Relaxed crystal structures

Gd4Si3S12 (P21/c), relaxed in r2SCAN:
{"group": "P2_1/c", "cell": {"a": 9.966, "b": 11.102, "c": 17.31, "beta": 111.05}, "sites": [["Gd", "4e", 0.0151, 0.0181, 0.1254], ["Gd", "4e", 0.1019, 0.6246, 0.132], ["Gd", "4e", 0.3162, 0.6509, 0.9405], ["Gd", "4e", 0.4675, 0.24, 0.2894], ["Si", "4e", 0.024, 0.2149, 0.7337], ["Si", "4e", 0.2578, 0.6184, 0.5601], ["Si", "4e", 0.3976, 0.0507, 0.618], ["S", "4e", 0.0666, 0.5436, 0.8125], ["S", "4e", 0.0983, 0.7398, 0.4865], ["S", "4e", 0.1079, 0.2117, 0.8637], ["S", "4e", 0.1573, 0.6658, 0.3117], ["S", "4e", 0.1846, 0.2229, 0.191], ["S", "4e", 0.1843, 0.0558, 0.0275], ["S", "4e", 0.1927, 0.0243, 0.5247], ["S", "4e", 0.2642, 0.653, 0.6828], ["S", "4e", 0.381, 0.523, 0.2283], ["S", "4e", 0.4486, 0.064, 0.4061], ["S", "4e", 0.4577, 0.6551, 0.5526], ["S", "4e", 0.476, 0.2268, 0.6276]]}
